Relaxed structures from a DFT study of Ta((CH3)3CN)(HN(CH3)2)(N(CH3)2)N adsorbed on N-terminated ε-TaN(10-11)

They can include metastable forms and reference structures, such as a clean host or a free molecule. Learned potentials proposed many of the starting structures, and made any amorphous part.

A slab (C8H22N88Ta85), relaxed in rev-vdW-DF2 with the first 98 atoms held:
203
Lattice="14.9646 0 0 -5.2147 13.088 0 0 0 27.5" pbc="T T F"
N 11.251 1.442 6
N 1.955 3.312 6
N 7.623 5.182 6
N -1.673 7.051 6
N 3.996 8.921 6
N 9.664 10.791 6
N 0.368 12.661 6
Ta 7.607 0.112 6.553
Ta 13.276 1.981 6.553
Ta 3.98 3.851 6.553
Ta 9.648 5.721 6.553
Ta 0.352 7.59 6.553
Ta 6.02 9.46 6.553
Ta -3.276 11.33 6.553
N 3.023 0.073 6.961
Ta 1.599 1.541 6.961
N 8.692 1.943 6.961
Ta 7.267 3.411 6.961
N -0.604 3.812 6.961
Ta -2.029 5.281 6.961
N 5.064 5.682 6.961
Ta 3.64 7.15 6.961
N 10.732 7.552 6.961
Ta 9.308 9.02 6.961
N 1.436 9.422 6.961
Ta 0.012 10.89 6.961
N 7.105 11.291 6.961
Ta 5.68 12.76 6.961
Ta 4.886 1.101 7.369
Ta 10.555 2.971 7.369
Ta 1.259 4.841 7.369
Ta 6.927 6.711 7.369
Ta -2.369 8.58 7.369
Ta 3.3 10.45 7.369
Ta 8.968 12.32 7.369
N -0.182 1.239 7.922
N 5.487 3.109 7.922
N 11.155 4.979 7.922
N 1.859 6.848 7.922
N 7.527 8.718 7.922
N -1.769 10.588 7.922
N 3.9 12.457 7.922
N 6.716 0.673 8.447
N 12.385 2.542 8.447
N 3.089 4.412 8.447
N 8.757 6.282 8.447
N -0.539 8.151 8.447
N 5.129 10.021 8.447
N -4.167 11.891 8.447
Ta 8.741 1.212 9
Ta -0.555 3.081 9
Ta 5.113 4.951 9
Ta 10.782 6.821 9
Ta 1.486 8.69 9
Ta 7.154 10.56 9
Ta -2.142 12.43 9
Ta 12.029 0.772 9.408
N 4.157 1.173 9.408
Ta 2.733 2.641 9.408
N 9.826 3.043 9.408
Ta 8.401 4.511 9.408
N 0.529 4.912 9.408
Ta -0.895 6.381 9.408
N 6.198 6.782 9.408
Ta 4.773 8.251 9.408
N -3.098 8.652 9.408
Ta 10.442 10.12 9.408
N 2.57 10.521 9.408
Ta 1.146 11.99 9.408
N 8.239 12.391 9.408
Ta 0.352 0.332 9.816
Ta 6.02 2.201 9.816
Ta 11.689 4.071 9.816
Ta 2.393 5.941 9.816
Ta 8.061 7.811 9.816
Ta -1.235 9.68 9.816
Ta 4.433 11.55 9.816
N 10.248 0.469 10.369
N 0.952 2.339 10.369
N 6.62 4.209 10.369
N 12.289 6.078 10.369
N 2.993 7.948 10.369
N 8.661 9.818 10.369
N -0.635 11.688 10.369
N 7.85 1.772 10.894
N -1.446 3.642 10.894
N 4.223 5.512 10.894
N 9.891 7.382 10.894
N 0.595 9.251 10.894
N 6.263 11.121 10.894
N -3.033 12.991 10.894
Ta 4.206 0.442 11.447
Ta 9.875 2.312 11.447
Ta 0.579 4.181 11.447
Ta 6.247 6.051 11.447
Ta -3.049 7.921 11.447
Ta 2.619 9.79 11.447
Ta 8.288 11.66 11.447
N 14.583 0.4 11.848
Ta 2.297 13.084 11.85
Ta 13.169 1.87 11.857
N 5.291 2.264 11.859
Ta 3.878 3.734 11.852
N 10.965 4.133 11.855
Ta 9.551 5.603 11.851
N 1.668 6.003 11.859
Ta 0.255 7.476 11.853
N 7.341 7.876 11.856
Ta 5.924 9.348 11.856
N -1.966 9.744 11.856
Ta -3.379 11.22 11.866
N 3.715 11.617 11.864
Ta 1.48 1.431 12.264
Ta 7.15 3.296 12.266
Ta 12.821 5.176 12.262
Ta 3.525 7.039 12.268
Ta 9.212 8.921 12.276
Ta -0.094 10.772 12.265
Ta 5.566 12.66 12.271
N 11.381 1.574 12.8
N 2.092 3.446 12.798
N 7.761 5.306 12.79
N -1.533 7.189 12.791
N 4.135 9.055 12.8
N 9.806 10.929 12.83
N 0.512 12.79 12.791
N 3.306 0.968 13.33
N 8.969 2.828 13.334
N -0.327 4.715 13.318
N 5.34 6.564 13.334
N 1.725 10.307 13.335
N 7.377 12.155 13.341
N 11.017 8.448 13.39
Ta 5.367 1.591 13.937
Ta 11.055 3.455 13.928
Ta 1.75 5.34 13.937
Ta 7.411 7.202 13.918
Ta -1.868 9.073 13.934
Ta 3.797 10.957 13.939
Ta 9.438 12.794 13.903
Ta -0.734 2.936 14.248
Ta -2.267 12.252 14.24
Ta 8.554 1.039 14.272
N 0.734 1.549 14.293
N 6.424 3.417 14.322
Ta 4.926 4.767 14.273
N 12.112 5.285 14.32
Ta 10.601 6.618 14.252
N 2.803 7.161 14.327
Ta 1.308 8.514 14.278
N 8.454 8.999 14.283
Ta 6.977 10.351 14.263
N -0.801 10.879 14.327
N 4.843 12.781 14.327
Ta 2.635 2.597 14.619
Ta 8.324 4.468 14.591
Ta -0.965 6.347 14.592
Ta 4.703 8.218 14.594
Ta 1.072 11.958 14.594
Ta 11.961 0.683 14.663
Ta 10.326 10.017 14.765
N 12.496 2.584 15.133
N 8.843 6.292 15.14
N 6.807 0.696 15.166
N 3.176 4.426 15.16
N -0.449 8.173 15.166
N 5.22 10.04 15.171
N -4.02 11.995 15.197
N 8.254 12.959 15.758
H 2.277 1.682 16.732
H 8.415 7.741 16.826
N 9.824 10.144 16.827
Ta 9.681 12.129 16.777
H 10.972 7.677 16.86
H 0.598 2.07 17.292
H -1.89 12.727 17.362
H 6.345 12.423 17.543
C 1.518 1.544 17.581
N 1.311 0.143 17.807
C 10.925 8.178 17.842
C 8.418 8.316 17.759
H 7.542 8.983 17.754
H 12.922 1.462 17.878
C 9.715 9.122 17.904
H -3.097 8.733 17.97
C -2.652 12.569 18.159
H 6.93 10.912 18.265
H -2.792 11.484 18.271
H 1.983 2.057 18.444
C 6.835 11.992 18.427
H 10.852 7.402 18.62
H 8.308 7.608 18.597
N 8.172 12.61 18.582
C 13.253 0.981 18.81
H 14.226 1.391 19.103
H -2.237 12.97 19.102
C 9.723 9.782 19.297
H 6.203 12.18 19.311
H 10.54 10.514 19.401
H 8.61 12.212 19.42
H 8.759 10.268 19.507
H 12.516 1.188 19.604
H 9.861 9.017 20.076

A slab (C8H22N88Ta85), relaxed in rev-vdW-DF2 with the first 98 atoms held:
203
Lattice="14.9646 0 0 -5.2147 13.088 0 0 0 27.5" pbc="T T F"
N 11.251 1.442 6
N 1.955 3.312 6
N 7.623 5.182 6
N -1.673 7.051 6
N 3.996 8.921 6
N 9.664 10.791 6
N 0.368 12.661 6
Ta 7.607 0.112 6.553
Ta 13.276 1.981 6.553
Ta 3.98 3.851 6.553
Ta 9.648 5.721 6.553
Ta 0.352 7.59 6.553
Ta 6.02 9.46 6.553
Ta -3.276 11.33 6.553
N 3.023 0.073 6.961
Ta 1.599 1.541 6.961
N 8.692 1.943 6.961
Ta 7.267 3.411 6.961
N -0.604 3.812 6.961
Ta -2.029 5.281 6.961
N 5.064 5.682 6.961
Ta 3.64 7.15 6.961
N 10.732 7.552 6.961
Ta 9.308 9.02 6.961
N 1.436 9.422 6.961
Ta 0.012 10.89 6.961
N 7.105 11.291 6.961
Ta 5.68 12.76 6.961
Ta 4.886 1.101 7.369
Ta 10.555 2.971 7.369
Ta 1.259 4.841 7.369
Ta 6.927 6.711 7.369
Ta -2.369 8.58 7.369
Ta 3.3 10.45 7.369
Ta 8.968 12.32 7.369
N -0.182 1.239 7.922
N 5.487 3.109 7.922
N 11.155 4.979 7.922
N 1.859 6.848 7.922
N 7.527 8.718 7.922
N -1.769 10.588 7.922
N 3.9 12.457 7.922
N 6.716 0.673 8.447
N 12.385 2.542 8.447
N 3.089 4.412 8.447
N 8.757 6.282 8.447
N -0.539 8.151 8.447
N 5.129 10.021 8.447
N -4.167 11.891 8.447
Ta 8.741 1.212 9
Ta -0.555 3.081 9
Ta 5.113 4.951 9
Ta 10.782 6.821 9
Ta 1.486 8.69 9
Ta 7.154 10.56 9
Ta -2.142 12.43 9
Ta 12.029 0.772 9.408
N 4.157 1.173 9.408
Ta 2.733 2.641 9.408
N 9.826 3.043 9.408
Ta 8.401 4.511 9.408
N 0.529 4.912 9.408
Ta -0.895 6.381 9.408
N 6.198 6.782 9.408
Ta 4.773 8.251 9.408
N -3.098 8.652 9.408
Ta 10.442 10.12 9.408
N 2.57 10.521 9.408
Ta 1.146 11.99 9.408
N 8.239 12.391 9.408
Ta 0.352 0.332 9.816
Ta 6.02 2.201 9.816
Ta 11.689 4.071 9.816
Ta 2.393 5.941 9.816
Ta 8.061 7.811 9.816
Ta -1.235 9.68 9.816
Ta 4.433 11.55 9.816
N 10.248 0.469 10.369
N 0.952 2.339 10.369
N 6.62 4.209 10.369
N 12.289 6.078 10.369
N 2.993 7.948 10.369
N 8.661 9.818 10.369
N -0.635 11.688 10.369
N 7.85 1.772 10.894
N -1.446 3.642 10.894
N 4.223 5.512 10.894
N 9.891 7.382 10.894
N 0.595 9.251 10.894
N 6.263 11.121 10.894
N -3.033 12.991 10.894
Ta 4.206 0.442 11.447
Ta 9.875 2.312 11.447
Ta 0.579 4.181 11.447
Ta 6.247 6.051 11.447
Ta -3.049 7.921 11.447
Ta 2.619 9.79 11.447
Ta 8.288 11.66 11.447
N 14.595 0.393 11.859
Ta 13.181 1.864 11.851
N 5.3 2.265 11.857
Ta 3.886 3.738 11.859
N 10.961 4.136 11.856
Ta 9.545 5.61 11.864
N 1.673 6.011 11.866
Ta 0.254 7.476 11.851
N 7.331 7.879 11.85
Ta 5.915 9.348 11.856
N -1.968 9.744 11.86
Ta -3.381 11.213 11.855
N 3.708 11.615 11.854
Ta 2.293 13.082 11.852
Ta 1.487 1.432 12.268
Ta 7.166 3.307 12.269
Ta 12.829 5.167 12.264
Ta 3.527 7.053 12.271
Ta 9.188 8.908 12.271
Ta -0.106 10.775 12.268
Ta 5.565 12.655 12.262
N 11.396 1.576 12.791
N 2.095 3.449 12.803
N 7.76 5.319 12.812
N -1.532 7.183 12.793
N 4.124 9.056 12.796
N 9.8 10.921 12.805
N 0.505 12.787 12.794
N 3.303 0.959 13.336
N 8.976 2.822 13.345
N -0.32 4.699 13.336
N 5.339 6.551 13.333
N 11.01 8.439 13.347
N 1.712 10.31 13.333
N 7.381 12.189 13.322
Ta 5.379 1.597 13.93
Ta 11.056 3.464 13.927
Ta 1.753 5.353 13.942
Ta 7.393 7.17 13.914
Ta -1.891 9.071 13.937
Ta 3.795 10.941 13.925
Ta 9.464 12.818 13.936
Ta 8.562 1.02 14.267
N 0.767 1.551 14.325
Ta -0.729 2.904 14.276
N 6.44 3.389 14.302
Ta 4.943 4.745 14.268
N 12.11 5.28 14.321
Ta 10.633 6.638 14.257
N 2.793 7.174 14.325
Ta 1.293 8.521 14.27
N 8.439 9.014 14.292
Ta 6.971 10.409 14.251
N -0.834 10.896 14.324
Ta -2.33 12.248 14.27
N 4.851 12.77 14.319
Ta 11.957 0.739 14.593
Ta 2.669 2.613 14.593
Ta -0.972 6.349 14.595
Ta 10.329 10.07 14.646
Ta 1.068 11.952 14.595
Ta 8.341 4.383 14.677
Ta 4.699 8.169 14.665
N 5.234 10.073 15.127
N 6.805 0.686 15.16
N 12.482 2.566 15.162
N 3.186 4.441 15.171
N 8.879 6.327 15.232
N -0.453 8.175 15.166
N -4.077 11.912 15.155
N 6.176 7.334 15.738
H 10.529 9.05 16.723
Ta 7.584 6.537 16.834
H 9.041 10.175 16.77
H 6.141 3.397 16.931
N 8.064 4.321 16.905
H 7.484 2.29 17.203
H 10.111 4.851 17.246
C 7.124 3.31 17.419
C 9.858 9.7 17.35
H 9.753 3.12 17.45
H 4.201 6.719 17.462
C 9.36 4.139 17.614
H 10.479 10.496 17.784
N 8.46 7.741 17.862
H 5.617 5.033 18.168
N 5.941 5.976 18.413
C 4.742 6.854 18.407
C 9.234 8.796 18.446
H 7.009 3.392 18.517
H 5.061 7.901 18.496
H 9.229 4.297 18.703
H 11.029 7.579 18.662
H 7.499 10.084 18.718
H 4.072 6.6 19.246
C 10.372 8.197 19.293
C 8.325 9.68 19.322
H 7.404 5.261 19.78
C 6.516 5.904 19.779
H 10.98 8.986 19.764
H 8.888 10.519 19.76
H 6.824 6.913 20.076
H 9.953 7.558 20.084
H 7.899 9.085 20.143
H 5.778 5.512 20.499

A slab (C8H22N88Ta85), relaxed in rev-vdW-DF2 with the first 98 atoms held:
203
Lattice="14.9646 0 0 -5.2147 13.088 0 0 0 27.5" pbc="T T F"
N 11.251 1.442 6
N 1.955 3.312 6
N 7.623 5.182 6
N -1.673 7.051 6
N 3.996 8.921 6
N 9.664 10.791 6
N 0.368 12.661 6
Ta 7.607 0.112 6.553
Ta 13.276 1.981 6.553
Ta 3.98 3.851 6.553
Ta 9.648 5.721 6.553
Ta 0.352 7.59 6.553
Ta 6.02 9.46 6.553
Ta -3.276 11.33 6.553
N 3.023 0.073 6.961
Ta 1.599 1.541 6.961
N 8.692 1.943 6.961
Ta 7.267 3.411 6.961
N -0.604 3.812 6.961
Ta -2.029 5.281 6.961
N 5.064 5.682 6.961
Ta 3.64 7.15 6.961
N 10.732 7.552 6.961
Ta 9.308 9.02 6.961
N 1.436 9.422 6.961
Ta 0.012 10.89 6.961
N 7.105 11.291 6.961
Ta 5.68 12.76 6.961
Ta 4.886 1.101 7.369
Ta 10.555 2.971 7.369
Ta 1.259 4.841 7.369
Ta 6.927 6.711 7.369
Ta -2.369 8.58 7.369
Ta 3.3 10.45 7.369
Ta 8.968 12.32 7.369
N -0.182 1.239 7.922
N 5.487 3.109 7.922
N 11.155 4.979 7.922
N 1.859 6.848 7.922
N 7.527 8.718 7.922
N -1.769 10.588 7.922
N 3.9 12.457 7.922
N 6.716 0.673 8.447
N 12.385 2.542 8.447
N 3.089 4.412 8.447
N 8.757 6.282 8.447
N -0.539 8.151 8.447
N 5.129 10.021 8.447
N -4.167 11.891 8.447
Ta 8.741 1.212 9
Ta -0.555 3.081 9
Ta 5.113 4.951 9
Ta 10.782 6.821 9
Ta 1.486 8.69 9
Ta 7.154 10.56 9
Ta -2.142 12.43 9
Ta 12.029 0.772 9.408
N 4.157 1.173 9.408
Ta 2.733 2.641 9.408
N 9.826 3.043 9.408
Ta 8.401 4.511 9.408
N 0.529 4.912 9.408
Ta -0.895 6.381 9.408
N 6.198 6.782 9.408
Ta 4.773 8.251 9.408
N -3.098 8.652 9.408
Ta 10.442 10.12 9.408
N 2.57 10.521 9.408
Ta 1.146 11.99 9.408
N 8.239 12.391 9.408
Ta 0.352 0.332 9.816
Ta 6.02 2.201 9.816
Ta 11.689 4.071 9.816
Ta 2.393 5.941 9.816
Ta 8.061 7.811 9.816
Ta -1.235 9.68 9.816
Ta 4.433 11.55 9.816
N 10.248 0.469 10.369
N 0.952 2.339 10.369
N 6.62 4.209 10.369
N 12.289 6.078 10.369
N 2.993 7.948 10.369
N 8.661 9.818 10.369
N -0.635 11.688 10.369
N 7.85 1.772 10.894
N -1.446 3.642 10.894
N 4.223 5.512 10.894
N 9.891 7.382 10.894
N 0.595 9.251 10.894
N 6.263 11.121 10.894
N -3.033 12.991 10.894
Ta 4.206 0.442 11.447
Ta 9.875 2.312 11.447
Ta 0.579 4.181 11.447
Ta 6.247 6.051 11.447
Ta -3.049 7.921 11.447
Ta 2.619 9.79 11.447
Ta 8.288 11.66 11.447
N 14.586 0.4 11.851
Ta 13.171 1.869 11.856
N 5.287 2.265 11.86
Ta 3.875 3.734 11.855
N 10.963 4.136 11.854
Ta 9.548 5.603 11.852
N 1.671 6.002 11.859
Ta 0.258 7.473 11.851
N 7.341 7.874 11.857
Ta 5.926 9.347 11.859
N -1.962 9.745 11.856
Ta -3.378 11.219 11.864
N 3.714 11.62 11.866
Ta 2.295 13.085 11.851
Ta 1.479 1.429 12.271
Ta 7.149 3.296 12.268
Ta 12.82 5.176 12.262
Ta 3.528 7.041 12.268
Ta 9.207 8.916 12.269
Ta -0.095 10.776 12.264
Ta 5.567 12.662 12.271
N 11.38 1.577 12.796
N 2.091 3.442 12.804
N 7.76 5.308 12.794
N -1.528 7.185 12.791
N 4.136 9.058 12.803
N 9.801 10.928 12.813
N 0.509 12.792 12.793
N 3.301 0.96 13.346
N 8.968 2.831 13.333
N -0.328 4.71 13.322
N 5.343 6.568 13.336
N 11.016 8.431 13.345
N 1.721 10.309 13.336
N 7.38 12.16 13.334
Ta 5.364 1.592 13.937
Ta 11.05 3.462 13.925
Ta 1.754 5.339 13.936
Ta 7.419 7.205 13.93
Ta -1.868 9.073 13.927
Ta 3.793 10.962 13.942
Ta 9.434 12.779 13.915
Ta 8.548 1.042 14.27
N 0.73 1.536 14.292
Ta -0.738 2.93 14.251
N 6.422 3.417 14.324
Ta 4.926 4.769 14.27
N 12.106 5.291 14.319
Ta 10.603 6.63 14.267
N 2.807 7.16 14.325
Ta 1.312 8.513 14.276
N 8.48 8.998 14.301
Ta 6.984 10.354 14.267
N -0.814 10.889 14.321
Ta -2.29 12.248 14.257
N 4.834 12.784 14.325
Ta 2.62 2.591 14.645
Ta 8.324 4.473 14.595
Ta -0.967 6.348 14.593
Ta 4.71 8.222 14.593
Ta 1.068 11.958 14.595
Ta 11.955 0.691 14.665
Ta 10.38 9.991 14.677
N 12.49 2.595 15.127
N 6.802 0.697 15.165
N 3.179 4.433 15.155
N 8.845 6.296 15.16
N -0.442 8.175 15.162
N 5.227 10.05 15.171
N -4.045 11.935 15.232
N 8.219 12.947 15.739
H 2.811 1.578 16.701
H 1.317 2.692 16.794
Ta 9.627 12.145 16.835
H 8.161 9.027 16.93
N 10.095 9.929 16.905
H 9.492 7.903 17.194
H -2.817 10.437 17.248
C 2.149 2.218 17.35
C 9.144 8.926 17.416
H -3.194 8.71 17.452
H 6.251 12.387 17.489
C -3.576 9.734 17.615
H 2.776 3.011 17.78
N 0.765 0.251 17.864
H 7.635 10.669 18.173
C 1.563 1.289 18.446
N 7.982 11.603 18.421
C 6.805 12.51 18.428
H 12.364 0.46 18.511
H 9.031 9.005 18.515
H 3.358 0.06 18.562
H -3.706 9.894 18.704
H -0.153 2.58 18.817
C 2.73 0.665 19.234
H 6.139 12.271 19.273
C 0.693 2.154 19.377
H 3.36 1.438 19.7
H 1.277 2.977 19.817
H 9.437 10.849 19.776
C 8.564 11.512 19.783
H 2.338 0.007 20.023
H 8.896 12.513 20.082
H 0.294 1.539 20.198
H 7.822 11.133 20.506

A slab (C8H22N88Ta85), relaxed in rev-vdW-DF2 with the first 98 atoms held:
203
Lattice="14.9646 0 0 -5.2147 13.088 0 0 0 27.5" pbc="T T F"
N 11.251 1.442 6
N 1.955 3.312 6
N 7.623 5.182 6
N -1.673 7.051 6
N 3.996 8.921 6
N 9.664 10.791 6
N 0.368 12.661 6
Ta 7.607 0.112 6.553
Ta 13.276 1.981 6.553
Ta 3.98 3.851 6.553
Ta 9.648 5.721 6.553
Ta 0.352 7.59 6.553
Ta 6.02 9.46 6.553
Ta -3.276 11.33 6.553
N 3.023 0.073 6.961
Ta 1.599 1.541 6.961
N 8.692 1.943 6.961
Ta 7.267 3.411 6.961
N -0.604 3.812 6.961
Ta -2.029 5.281 6.961
N 5.064 5.682 6.961
Ta 3.64 7.15 6.961
N 10.732 7.552 6.961
Ta 9.308 9.02 6.961
N 1.436 9.422 6.961
Ta 0.012 10.89 6.961
N 7.105 11.291 6.961
Ta 5.68 12.76 6.961
Ta 4.886 1.101 7.369
Ta 10.555 2.971 7.369
Ta 1.259 4.841 7.369
Ta 6.927 6.711 7.369
Ta -2.369 8.58 7.369
Ta 3.3 10.45 7.369
Ta 8.968 12.32 7.369
N -0.182 1.239 7.922
N 5.487 3.109 7.922
N 11.155 4.979 7.922
N 1.859 6.848 7.922
N 7.527 8.718 7.922
N -1.769 10.588 7.922
N 3.9 12.457 7.922
N 6.716 0.673 8.447
N 12.385 2.542 8.447
N 3.089 4.412 8.447
N 8.757 6.282 8.447
N -0.539 8.151 8.447
N 5.129 10.021 8.447
N -4.167 11.891 8.447
Ta 8.741 1.212 9
Ta -0.555 3.081 9
Ta 5.113 4.951 9
Ta 10.782 6.821 9
Ta 1.486 8.69 9
Ta 7.154 10.56 9
Ta -2.142 12.43 9
Ta 12.029 0.772 9.408
N 4.157 1.173 9.408
Ta 2.733 2.641 9.408
N 9.826 3.043 9.408
Ta 8.401 4.511 9.408
N 0.529 4.912 9.408
Ta -0.895 6.381 9.408
N 6.198 6.782 9.408
Ta 4.773 8.251 9.408
N -3.098 8.652 9.408
Ta 10.442 10.12 9.408
N 2.57 10.521 9.408
Ta 1.146 11.99 9.408
N 8.239 12.391 9.408
Ta 0.352 0.332 9.816
Ta 6.02 2.201 9.816
Ta 11.689 4.071 9.816
Ta 2.393 5.941 9.816
Ta 8.061 7.811 9.816
Ta -1.235 9.68 9.816
Ta 4.433 11.55 9.816
N 10.248 0.469 10.369
N 0.952 2.339 10.369
N 6.62 4.209 10.369
N 12.289 6.078 10.369
N 2.993 7.948 10.369
N 8.661 9.818 10.369
N -0.635 11.688 10.369
N 7.85 1.772 10.894
N -1.446 3.642 10.894
N 4.223 5.512 10.894
N 9.891 7.382 10.894
N 0.595 9.251 10.894
N 6.263 11.121 10.894
N -3.033 12.991 10.894
Ta 4.206 0.442 11.447
Ta 9.875 2.312 11.447
Ta 0.579 4.181 11.447
Ta 6.247 6.051 11.447
Ta -3.049 7.921 11.447
Ta 2.619 9.79 11.447
Ta 8.288 11.66 11.447
Ta 5.925 9.345 11.849
N -1.968 9.749 11.848
N 14.593 0.393 11.856
Ta 13.179 1.864 11.851
N 5.296 2.264 11.859
Ta 3.883 3.736 11.853
N 10.969 4.137 11.856
Ta 9.551 5.608 11.856
N 1.662 6.005 11.856
Ta 0.249 7.481 11.866
N 7.342 7.878 11.863
Ta -3.382 11.218 11.858
N 3.704 11.613 11.859
Ta 2.291 13.083 11.852
Ta 1.484 1.436 12.263
Ta 7.153 3.299 12.268
Ta 12.839 5.181 12.274
Ta 3.534 7.033 12.265
Ta 9.193 8.92 12.271
Ta -0.107 10.779 12.265
Ta 5.563 12.644 12.267
N 11.388 1.567 12.791
N 2.095 3.449 12.791
N 7.762 5.316 12.8
N -1.531 7.191 12.827
N 4.14 9.051 12.791
N 9.794 10.922 12.802
N 0.504 12.794 12.798
N 3.3 0.975 13.319
N 8.969 2.825 13.334
N 5.352 6.568 13.336
N 11.004 8.415 13.34
N 1.719 10.316 13.331
N 7.382 12.178 13.335
N -0.319 4.706 13.389
Ta 5.376 1.601 13.937
Ta 11.039 3.464 13.92
Ta 1.761 5.335 13.933
Ta 7.424 7.218 13.939
Ta -1.9 9.055 13.904
Ta 3.78 10.94 13.937
Ta 9.469 12.802 13.93
Ta 1.359 8.514 14.241
Ta -2.321 12.283 14.249
Ta 8.554 1.028 14.273
N 0.774 1.545 14.321
Ta -0.738 2.876 14.253
N 6.43 3.421 14.327
Ta 4.935 4.775 14.277
N 12.083 5.262 14.279
Ta 10.603 6.611 14.262
N 2.826 7.142 14.328
N 8.47 9.041 14.327
Ta 6.968 10.388 14.273
N -0.852 10.896 14.297
N 4.837 12.766 14.322
Ta 11.951 0.73 14.592
Ta 2.662 2.608 14.592
Ta 8.33 4.479 14.594
Ta 4.7 8.219 14.594
Ta 1.047 11.948 14.618
Ta 10.374 10.027 14.663
Ta -1.005 6.275 14.758
N 12.466 2.555 15.144
N -4.053 11.928 15.136
N 6.803 0.688 15.16
N 3.178 4.434 15.166
N 8.847 6.302 15.171
N -0.396 8.258 15.205
N 5.22 10.045 15.166
N -3.084 9.198 15.759
H 11.799 4.197 16.848
N -1.484 6.39 16.799
Ta -1.646 8.38 16.782
H 0.513 11.176 16.801
H -0.674 3.746 16.867
H 1.744 9.149 17.329
H -1.164 11.385 17.418
H 10.11 8.133 17.558
C -0.197 10.918 17.658
C -0.589 4.311 17.81
H 0.417 4.756 17.847
C 11.9 4.758 17.785
H 11.117 5.532 17.813
N -0.291 9.496 17.81
C -1.671 5.395 17.886
H -3.415 9.966 17.99
C 1.001 8.903 18.123
H 0.931 7.808 18.185
N -3.232 9.106 18.525
H 0.245 11.418 18.541
H -0.702 3.596 18.64
H 11.731 4.059 18.621
C 10.441 8.377 18.576
H 10.574 7.442 19.136
H 9.663 8.977 19.076
H 1.397 9.286 19.082
C -1.528 6.097 19.246
H -0.534 6.557 19.354
H -2.292 6.878 19.355
H -1.855 10.062 19.807
C -2.794 9.502 19.879
H -1.662 5.38 20.07
H -3.561 10.115 20.382
H -2.615 8.605 20.485
